Relaxed surfaces of IrAl2O6 (P321)

Miller indices refer to the conventional cell with roughly a = 8.2 Å, c = 4.2 Å. A slab's termination, or an adsorbate's site, needn't be the most stable one. Unless it was free, the lattice is the bulk crystal's, which may come from another functional.

A (0001) slab (24 Al, 12 Ir and 72 O atoms, net moment 0.1 μB), relaxed in r2SCAN with the first 63 atoms held:
108
Lattice="8.2775 0 0 -4.1388 7.1686 0 0 0 31.4029" pbc="T T F"
O -0.088 1.623 11.363
O 2.777 6.28 11.363
O -2.689 6.433 11.363
O 2.749 1.556 11.479
O 5.555 1.603 11.479
O 1.34 3.853 11.453
O 4.112 4.01 11.479
O -1.472 4.081 11.453
O 0.132 6.402 11.453
Al 5.716 0 12.494
Al 1.281 2.219 12.494
Ir 4.139 2.39 12.509
Ir 0 4.779 12.479
Al -2.858 4.95 12.494
O 4.27 0.766 13.534
O 2.667 3.087 13.534
O -0.027 3.159 13.509
O 5.479 3.315 13.534
O -1.39 5.613 13.509
O 1.417 5.566 13.509
O 1.45 0.735 13.625
O 6.916 0.888 13.625
O 4.05 5.545 13.625
Ir 0 0 14.641
Al 2.942 0 14.641
Al -1.471 2.548 14.641
Al 2.668 4.621 14.641
O -0.088 1.623 15.656
O 1.34 3.853 15.747
O -1.472 4.081 15.747
O 2.777 6.28 15.656
O -2.689 6.433 15.656
O 0.132 6.402 15.747
O 2.749 1.556 15.772
O 5.555 1.603 15.772
O 4.112 4.01 15.772
Al 5.716 0 16.787
Al 1.281 2.219 16.787
Ir 4.139 2.39 16.803
Ir 0 4.779 16.772
Al -2.858 4.95 16.787
O 4.27 0.766 17.828
O 2.667 3.087 17.828
O -0.027 3.159 17.802
O 5.479 3.315 17.828
O -1.39 5.613 17.802
O 1.417 5.566 17.802
O 1.45 0.735 17.919
O 6.916 0.888 17.919
O 4.05 5.545 17.919
Ir 0 0 18.934
Al 2.942 0 18.934
Al -1.471 2.548 18.934
Al 2.668 4.621 18.934
O -0.088 1.623 19.949
O 2.777 6.28 19.949
O -2.689 6.433 19.949
O 1.34 3.853 20.04
O -1.472 4.081 20.04
O 0.132 6.402 20.04
O 2.749 1.556 20.066
O 5.555 1.603 20.066
O 4.112 4.01 20.066
O 1.032 3.582 7.08
O -1.553 4.484 7.08
O 0.521 6.271 7.08
O 5.462 1.463 7.215
O 2.675 1.707 7.215
O 4.28 3.999 7.215
Ir 0 4.779 7.992
Ir 4.139 2.39 8.063
Al 5.569 0.014 8.423
Al 1.366 2.339 8.423
Al 5.481 4.816 8.423
O -0.104 3.145 9.169
O 1.467 5.506 9.169
O -1.363 5.686 9.169
O 1.419 0.735 9.29
O 4.181 0.782 9.254
O 6.931 0.861 9.29
O 2.726 3.156 9.254
O 5.509 3.23 9.254
O 4.066 5.572 9.29
Al -1.47 2.548 10.332
Al 2.667 4.622 10.332
Al -1.197 7.168 10.332
Ir 0 0 10.354
Ir 0 4.779 21.025
Al 1.282 2.247 21.05
Ir 4.139 2.39 21.12
Al -2.834 4.935 21.05
Al 1.552 7.156 21.05
O 0.034 3.175 22.112
O -1.406 5.552 22.112
O 1.372 5.61 22.112
O 6.854 0.703 22.226
O 4.214 0.759 22.242
O 1.32 0.881 22.226
O 2.689 3.14 22.242
O 5.514 3.27 22.242
O 4.242 5.585 22.226
Al -1.351 2.357 22.822
Al 2.773 4.82 22.822
Al -1.421 7.16 22.822
Ir 0 0 23.455
O -0.508 1.622 24.277
O 2.988 5.917 24.277
O -2.48 6.798 24.277

A (11-20) slab (36 Al, 18 Ir and 108 O atoms), relaxed in r2SCAN with the first 54 atoms held:
162
Lattice="8.5869 0 0 0 14.3371 0 0 0 25.6462" pbc="T T F"
O 1.106 3.087 11.299
O 5.4 3.087 11.299
Al 0 4.621 11.3
Al 4.293 4.621 11.3
Al 0 9.716 11.3
Al 4.293 9.716 11.3
O 3.187 11.25 11.299
O 7.481 11.25 11.299
O 3.162 1.556 11.381
O 7.455 1.556 11.381
O 3.278 6.28 11.409
O 7.571 6.28 11.409
O 1.015 8.057 11.409
O 5.309 8.057 11.409
O 1.132 12.781 11.381
O 5.425 12.781 11.381
Al 0 0 11.574
Al 4.293 0 11.574
O 3.162 4.01 12.743
O 7.455 4.01 12.743
O 1.015 5.545 12.682
O 5.309 5.545 12.682
O 3.278 8.792 12.682
O 7.571 8.792 12.682
O 1.132 10.327 12.743
O 5.425 10.327 12.743
Ir 2.131 2.39 12.77
Ir 6.425 2.39 12.77
Ir 0 7.169 12.77
Ir 4.293 7.169 12.77
Ir 2.162 11.948 12.77
Ir 6.455 11.948 12.77
O 1.106 0.766 12.902
O 5.4 0.766 12.902
O 3.187 13.571 12.902
O 7.481 13.571 12.902
O 1.106 3.315 14.111
O 5.4 3.315 14.111
Al 2.147 4.95 14.051
Al 6.44 4.95 14.051
Al 2.147 9.387 14.051
Al 6.44 9.387 14.051
O 3.187 11.022 14.111
O 7.481 11.022 14.111
O 3.162 1.603 14.187
O 7.455 1.603 14.187
O 3.278 6.433 14.221
O 7.571 6.433 14.221
O 1.015 7.904 14.221
O 5.309 7.904 14.221
O 1.132 12.734 14.187
O 5.425 12.734 14.187
Al 2.147 0 14.347
Al 6.44 0 14.347
O 0.66 1.143 7.132
O 4.953 1.143 7.132
O 3.634 13.194 7.132
O 7.927 13.194 7.132
O 3.147 4.032 7.16
O 7.44 4.032 7.16
O 1.147 10.305 7.16
O 5.44 10.305 7.16
O 1.01 5.776 7.296
O 5.303 5.776 7.296
O 3.283 8.562 7.296
O 7.577 8.562 7.296
Al 4.077 2.625 7.657
Al 8.371 2.625 7.657
Al 0.216 11.713 7.657
Al 4.51 11.713 7.657
Al 0 7.169 7.816
Al 4.293 7.169 7.816
Ir 0 0 8.5
Ir 4.293 0 8.5
Ir 2.089 4.816 8.545
Ir 6.383 4.816 8.545
Ir 2.204 9.521 8.545
Ir 6.497 9.522 8.545
O 3.036 1.515 8.56
O 7.329 1.515 8.56
O 1.258 12.822 8.56
O 5.551 12.822 8.56
O 1.085 3.201 8.674
O 5.379 3.201 8.674
O 3.208 11.136 8.674
O 7.502 11.136 8.674
O 3.124 6.384 8.833
O 7.417 6.384 8.833
O 1.17 7.953 8.833
O 5.463 7.953 8.833
O 3.149 3.863 9.911
O 7.443 3.863 9.911
O 1.144 10.475 9.911
O 5.438 10.475 9.911
O 0.92 0.788 10.028
O 5.214 0.788 10.028
Al 2.097 2.216 9.955
Al 6.39 2.216 9.955
O 1.11 5.572 10.043
O 5.403 5.572 10.043
O 3.184 8.765 10.043
O 7.477 8.765 10.043
Al 2.197 12.121 9.955
Al 6.49 12.121 9.955
O 3.373 13.549 10.028
O 7.667 13.549 10.028
Al 2.147 7.169 10.266
Al 6.44 7.169 10.266
Al 4.261 2.545 15.383
Al 8.554 2.545 15.383
Al 0.033 11.792 15.383
Al 4.326 11.792 15.383
O 3.106 4.034 15.461
O 7.399 4.034 15.461
O 1.188 10.303 15.461
O 5.481 10.303 15.461
O 1.015 0.887 15.57
O 5.308 0.887 15.57
O 1.18 5.643 15.557
O 5.473 5.643 15.557
O 3.114 8.694 15.557
O 7.407 8.694 15.557
O 3.278 13.45 15.57
O 7.572 13.45 15.57
Al 0 7.169 15.69
Al 4.293 7.169 15.69
O 3.276 1.588 16.752
O 7.569 1.588 16.752
O 0.931 3.21 16.835
O 5.224 3.21 16.835
O 3.362 11.127 16.835
O 7.656 11.127 16.835
O 1.018 12.749 16.752
O 5.311 12.749 16.752
Ir 0 0 16.975
Ir 4.293 0 16.975
Ir 2.136 4.733 16.993
Ir 6.43 4.733 16.993
O 3.311 6.31 17.033
O 7.604 6.31 17.033
O 0.982 8.027 17.033
O 5.276 8.027 17.033
Ir 2.157 9.605 16.993
Ir 6.451 9.605 16.993
Al 1.984 2.144 17.786
Al 6.278 2.144 17.786
Al 2.309 12.193 17.786
Al 6.602 12.193 17.786
Al 2.147 7.169 18.067
Al 6.44 7.169 18.067
O 1.052 0.791 18.347
O 5.346 0.791 18.347
O 2.864 3.596 18.322
O 7.158 3.596 18.322
O 1.429 10.741 18.322
O 5.723 10.741 18.322
O 3.241 13.546 18.347
O 7.535 13.546 18.347
O 1.323 5.682 18.436
O 5.616 5.682 18.436
O 2.97 8.655 18.436
O 7.264 8.655 18.436
